Relaxed surfaces of FeZrAl2Co4 (I41/amd)

Miller indices refer to the conventional cell with roughly a = 5.9 Å, c = 11.7 Å. A slab's termination, or an adsorbate's site, needn't be the most stable one. Unless it was free, the lattice is the bulk crystal's, which may come from another functional.

A (110) slab (12 Al, 24 Co, 6 Fe and 6 Zr atoms, net moment 40.3 μB), relaxed in r2SCAN:
48
Lattice="7.1763 0 0 -2.3769 6.7713 0 0 0 25.5236" pbc="T T F"
Zr -1.188 3.386 7.434
Co 3.513 2.474 7.539
Co 1.287 4.297 7.539
Al 1.154 1.635 7.587
Al 3.646 5.137 7.587
Co 5.99 0.785 7.701
Co -1.191 5.987 7.701
Fe 3.588 0 7.756
Co 2.338 0.786 9.617
Al 4.788 1.726 9.637
Zr 2.4 3.386 9.625
Al 0.012 5.045 9.637
Co 2.461 5.985 9.617
Fe 0 0 9.679
Co -0.065 2.507 9.665
Co 4.864 4.265 9.665
Co 6.02 0.914 11.648
Co -1.221 5.858 11.648
Zr 3.588 0 11.746
Al 1.209 1.694 11.722
Fe -1.188 3.386 11.719
Al 3.591 5.077 11.722
Co 3.632 2.597 11.792
Co 1.167 4.174 11.792
Co 0.044 2.597 13.731
Co 4.756 4.174 13.731
Zr 0 0 13.778
Al 4.797 1.694 13.802
Fe 2.4 3.386 13.805
Al 0.003 5.077 13.802
Co 2.432 0.914 13.876
Co 2.368 5.858 13.876
Fe 3.588 0 15.845
Co 5.926 0.786 15.906
Al 1.2 1.726 15.887
Co 3.524 2.507 15.859
Zr -1.188 3.386 15.899
Co 1.276 4.265 15.859
Al 3.6 5.045 15.887
Co -1.127 5.985 15.906
Fe 0 0 17.768
Co 2.402 0.785 17.823
Co 2.397 5.987 17.823
Al 4.742 1.635 17.937
Al 0.057 5.137 17.937
Co -0.076 2.474 17.984
Co 4.875 4.297 17.984
Zr 2.4 3.386 18.089

A (102) slab (20 Al, 40 Co, 10 Fe and 10 Zr atoms, net moment 69.1 μB), relaxed in r2SCAN:
80
Lattice="5.8688 0 0 0 16.5797 0 0 0 23.4386" pbc="T T F"
Zr 0 0.069 7.388
Zr 0 3.98 7.401
Co 1.434 6.324 7.528
Co 4.434 6.324 7.528
Al 2.934 8.331 7.536
Co 1.39 10.355 7.538
Co 4.478 10.355 7.538
Al 2.934 12.403 7.519
Al 2.934 4.205 7.593
Al 2.934 16.39 7.567
Co 1.747 2.021 7.736
Co 4.122 2.021 7.736
Co 1.489 14.393 7.666
Co 4.38 14.393 7.666
Fe 0 8.299 7.79
Fe 0 12.439 7.77
Al 0 2.019 9.595
Co 1.429 4.04 9.625
Co 4.44 4.04 9.625
Al 0 6.117 9.605
Zr 2.934 6.221 9.627
Zr 2.934 10.347 9.624
Al 0 10.381 9.648
Co 1.499 12.521 9.609
Co 4.369 12.521 9.609
Al 0 14.555 9.62
Co 1.513 16.577 9.574
Co 4.356 16.577 9.574
Co 1.361 8.268 9.718
Co 4.508 8.268 9.718
Fe 2.934 14.508 9.658
Fe 2.934 2.05 9.777
Al 2.934 0.008 11.683
Co 1.441 2.131 11.665
Co 4.427 2.131 11.665
Fe 0 4.132 11.679
Al 2.934 4.143 11.684
Co 1.364 6.198 11.719
Co 4.505 6.198 11.719
Zr 0 12.426 11.724
Co 1.573 14.487 11.719
Co 4.296 14.487 11.719
Zr 0 16.549 11.714
Fe 0 8.263 11.76
Al 2.934 8.252 11.754
Co 1.441 10.264 11.774
Co 4.427 10.264 11.774
Al 2.934 12.387 11.756
Co 1.361 4.127 13.721
Co 4.508 4.127 13.721
Fe 2.934 10.345 13.662
Al 0 2.014 13.791
Zr 2.934 2.048 13.814
Zr 2.934 6.174 13.811
Al 0 6.278 13.834
Co 1.429 8.355 13.814
Co 4.44 8.355 13.814
Al 0 10.376 13.844
Al 0 14.42 13.819
Fe 2.934 14.467 13.78
Co 1.499 16.454 13.829
Co 4.369 16.454 13.829
Co 1.513 12.398 13.865
Co 4.356 12.398 13.865
Fe 0 4.096 15.649
Co 1.747 10.374 15.702
Co 4.122 10.374 15.702
Fe 0 16.535 15.669
Al 2.934 8.19 15.845
Co 1.489 14.582 15.773
Co 4.38 14.582 15.773
Co 1.39 2.04 15.901
Co 4.478 2.04 15.901
Al 2.934 4.064 15.903
Co 1.434 6.071 15.911
Co 4.434 6.071 15.911
Al 2.934 12.585 15.872
Al 2.934 16.572 15.919
Zr 0 8.415 16.038
Zr 0 12.326 16.051

A (103) slab (16 Al, 32 Co, 8 Fe and 8 Zr atoms, net moment 53.1 μB), relaxed in r2SCAN with the first 24 atoms held:
64
Lattice="5.8688 0 0 -2.9344 10.5724 0 0 0 27.6139" pbc="T T F"
Co -1.467 8.429 11.621
Co 1.467 8.429 11.621
Al 2.934 10.536 11.949
Zr 0 10.549 11.969
Co 1.362 2.009 12.375
Co 4.507 2.009 12.375
Zr 2.934 4.041 12.781
Al 0 4.054 12.801
Co -1.467 6.161 13.129
Co 1.467 6.161 13.129
Al 0 8.119 13.614
Fe 2.934 8.106 13.594
Co -1.573 10.138 14
Co 1.573 10.138 14
Fe 0 1.598 14.406
Al 2.934 1.585 14.386
Co 1.467 3.542 14.871
Co 4.402 3.542 14.871
Al 2.934 5.649 15.199
Zr 0 5.662 15.219
Co -1.573 7.695 15.625
Co 1.573 7.695 15.625
Zr 0 9.727 16.031
Al 2.934 9.74 16.051
Co -1.232 9.51 7.541
Co 1.232 9.51 7.541
Al 0 0.823 7.862
Fe 2.934 0.876 8.129
Co 1.424 2.749 8.408
Co 4.445 2.749 8.408
Zr 2.934 4.965 8.562
Al 0 4.727 8.718
Co -1.215 6.845 9.228
Co 1.215 6.845 9.228
Zr 2.934 8.857 9.404
Al 0 8.995 9.607
Co 1.42 0.486 9.931
Co 4.448 0.486 9.931
Al 2.934 2.488 10.343
Fe 0 2.438 10.369
Co 1.417 4.481 10.7
Co 4.451 4.481 10.7
Al 2.934 6.469 11.1
Fe 0 6.467 11.233
Co 1.435 1.251 16.461
Co 4.434 1.251 16.461
Fe 2.934 3.229 16.707
Al 0 3.222 16.883
Co 1.52 5.215 17.289
Co 4.349 5.215 17.289
Al 0 7.209 17.619
Fe 2.934 7.238 17.609
Co -1.504 9.238 18.113
Co 1.504 9.238 18.113
Al 2.934 0.694 18.498
Zr 0 0.872 18.68
Co 1.749 2.867 18.69
Co 4.12 2.867 18.69
Al 2.934 4.961 19.294
Zr 0 4.638 19.429
Co -1.445 6.887 19.557
Co 1.445 6.887 19.557
Fe 0 8.743 19.867
Al 2.934 8.675 20.014

A (101) slab (8 Al, 16 Co, 4 Fe and 4 Zr atoms, net moment 29 μB), relaxed in r2SCAN with the first 12 atoms held:
32
Lattice="5.8688 0 0 -2.9344 6.549 0 0 0 24.7434" pbc="T T F"
Co 1.573 1.953 10.779
Co 4.296 1.953 10.779
Al 0 0.009 11.446
Fe 0 6.536 11.435
Co -1.467 4.618 11.997
Co 1.467 4.618 11.997
Zr 0 2.605 12.747
Al 2.934 2.626 12.757
Co 1.573 0.639 13.403
Co 4.296 0.639 13.403
Al 0 5.2 14.048
Zr 2.934 5.222 14.058
Zr 0 5.028 7.476
Al 2.934 5.197 7.633
Co 1.696 3.295 8.358
Co 4.173 3.295 8.358
Zr 0 1.339 8.642
Al 2.934 1.189 8.88
Co -1.433 5.823 9.501
Co 1.433 5.823 9.501
Al 0 3.872 10.123
Fe 2.934 3.948 10.256
Co 1.466 3.196 14.801
Co 4.403 3.196 14.801
Fe 2.934 1.247 15.306
Al 0 1.231 15.378
Co -1.368 5.928 16.106
Co 1.368 5.928 16.106
Fe 0 3.767 16.558
Al 2.934 3.918 16.688
Co 1.613 1.811 17.144
Co 4.256 1.811 17.144
